Relaxed structures from a DFT study of perovskite SrHfO3 with 1 Y for Hf and 1 Ta for Hf in 8 formula units; lowest arrangement found, stress-free

They can include metastable forms, forms that only their symmetry keeps from distorting, and reference structures, such as a clean host or a free molecule. Many lattices were held, and may come from another functional. Learned potentials proposed many of the starting structures, and made any amorphous part.

A crystal, started in the perovskite structure (Hf6Sr8TaYO24), relaxed in PBEsol with the lattice free:
{"group": "P-1", "cell": {"a": 8.149, "b": 8.164, "c": 8.176, "alpha": 90.49, "beta": 90.02, "gamma": 90.02}, "sites": [["Hf", "1a", 0, 0, 0], ["Hf", "1b", 0, 0, 0.5], ["Hf", "1c", 0, 0.5, 0], ["Hf", "1d", 0.5, 0, 0], ["Hf", "1f", 0.5, 0, 0.5], ["Hf", "1g", 0, 0.5, 0.5], ["O", "2i", 0.0333, 0.2506, 0.4664], ["O", "2i", 0.0354, 0.0333, 0.7496], ["O", "2i", 0.0405, 0.532, 0.2524], ["O", "2i", 0.0477, 0.751, 0.9681], ["O", "2i", 0.2404, 0.439, 0.9717], ["O", "2i", 0.2489, 0.0366, 0.0428], ["O", "2i", 0.2507, 0.961, 0.4734], ["O", "2i", 0.2565, 0.5199, 0.5463], ["O", "2i", 0.4482, 0.7592, 0.961], ["O", "2i", 0.456, 0.5385, 0.2682], ["O", "2i", 0.4656, 0.0388, 0.7478], ["O", "2i", 0.4699, 0.2564, 0.4631], ["Sr", "2i", 0.2476, 0.2581, 0.7353], ["Sr", "2i", 0.2485, 0.2702, 0.2373], ["Sr", "2i", 0.2488, 0.7694, 0.7384], ["Sr", "2i", 0.2495, 0.7665, 0.2276], ["Ta", "1h", 0.5, 0.5, 0.5], ["Y", "1e", 0.5, 0.5, 0]]}

A crystal, started in the perovskite structure (Hf6Sr8TaYO24), relaxed in r2SCAN+rVV10 with the lattice free:
{"group": "P-1", "cell": {"a": 8.163, "b": 8.172, "c": 8.186, "alpha": 90.33, "beta": 90.0, "gamma": 90.03}, "sites": [["Hf", "1a", 0, 0, 0], ["Hf", "1b", 0, 0, 0.5], ["Hf", "1c", 0, 0.5, 0], ["Hf", "1d", 0.5, 0, 0], ["Hf", "1f", 0.5, 0, 0.5], ["Hf", "1g", 0, 0.5, 0.5], ["O", "2i", 0.0308, 0.2507, 0.4679], ["O", "2i", 0.0328, 0.0318, 0.7495], ["O", "2i", 0.0393, 0.5304, 0.2524], ["O", "2i", 0.0464, 0.7511, 0.9696], ["O", "2i", 0.24, 0.4414, 0.9716], ["O", "2i", 0.2489, 0.0371, 0.0391], ["O", "2i", 0.2507, 0.9644, 0.4746], ["O", "2i", 0.2566, 0.5188, 0.5443], ["O", "2i", 0.4495, 0.7596, 0.9615], ["O", "2i", 0.4576, 0.5382, 0.2686], ["O", "2i", 0.4683, 0.0382, 0.7477], ["O", "2i", 0.472, 0.2565, 0.4636], ["Sr", "2i", 0.2477, 0.2565, 0.7372], ["Sr", "2i", 0.2484, 0.7671, 0.7392], ["Sr", "2i", 0.2485, 0.2681, 0.2382], ["Sr", "2i", 0.2493, 0.7658, 0.2297], ["Ta", "1h", 0.5, 0.5, 0.5], ["Y", "1e", 0.5, 0.5, 0]]}

A crystal, started in the perovskite structure (Hf6Sr8TaYO24), relaxed in LDA with the lattice free:
{"group": "P-1", "cell": {"a": 8.077, "b": 8.095, "c": 8.108, "alpha": 90.55, "beta": 90.01, "gamma": 90.03}, "sites": [["Hf", "1a", 0, 0, 0], ["Hf", "1b", 0, 0, 0.5], ["Hf", "1c", 0, 0.5, 0], ["Hf", "1d", 0.5, 0, 0], ["Hf", "1f", 0.5, 0, 0.5], ["Hf", "1g", 0, 0.5, 0.5], ["O", "2i", 0.0352, 0.2506, 0.4648], ["O", "2i", 0.0371, 0.0347, 0.7496], ["O", "2i", 0.0419, 0.5336, 0.2523], ["O", "2i", 0.0487, 0.7509, 0.9665], ["O", "2i", 0.2405, 0.4371, 0.971], ["O", "2i", 0.249, 0.0367, 0.045], ["O", "2i", 0.2506, 0.9587, 0.4725], ["O", "2i", 0.2564, 0.5208, 0.548], ["O", "2i", 0.4469, 0.759, 0.9595], ["O", "2i", 0.4544, 0.5398, 0.2679], ["O", "2i", 0.464, 0.0399, 0.7479], ["O", "2i", 0.4683, 0.2562, 0.4621], ["Sr", "2i", 0.2477, 0.2589, 0.7335], ["Sr", "2i", 0.2486, 0.7709, 0.7371], ["Sr", "2i", 0.2488, 0.2715, 0.2366], ["Sr", "2i", 0.2494, 0.7673, 0.2261], ["Ta", "1h", 0.5, 0.5, 0.5], ["Y", "1e", 0.5, 0.5, 0]]}
